Relaxed crystal structures

Ba2PuTaO6 (Fm-3m), relaxed in r2SCAN:
{"group": "Fm-3m", "cell": {"a": 8.592}, "sites": [["Ba", "8c", 0.25, 0.25, 0.25], ["Pu", "4a", 0, 0, 0], ["Ta", "4b", 0.5, 0.5, 0.5], ["O", "24e", 0.268, 0, 0]]}

Ra2LaTaO6 (C2/m), relaxed in HSE06:
{"group": "I2/m", "cell": {"a": 6.195, "b": 6.163, "c": 8.713, "beta": 90.19}, "sites": [["Ra", "4i", 0.5019, 0, 0.2492], ["La", "2a", 0, 0, 0], ["Ta", "2c", 0, 0, 0.5], ["O", "4i", 0.0432, 0, 0.2726], ["O", "8j", 0.2733, 0.2709, -0.0227]]}

Ra2AcTaO6 (I4/m), relaxed in r2SCAN:
{"group": "I4/m", "cell": {"a": 6.23, "c": 8.941}, "sites": [["Ra", "4d", 0, 0.5, 0.25], ["Ac", "2a", 0, 0, 0], ["Ta", "2b", 0, 0, 0.5], ["O", "4e", 0, 0, 0.2753], ["O", "8h", 0.2324, 0.3212, 0]]}

Cs2PaTaO6 (Fm-3m), relaxed in r2SCAN:
{"group": "Fm-3m", "cell": {"a": 8.533}, "sites": [["Cs", "8c", 0.25, 0.25, 0.25], ["Pa", "4a", 0, 0, 0], ["Ta", "4b", 0.5, 0.5, 0.5], ["O", "24e", 0.2619, 0, 0]]}
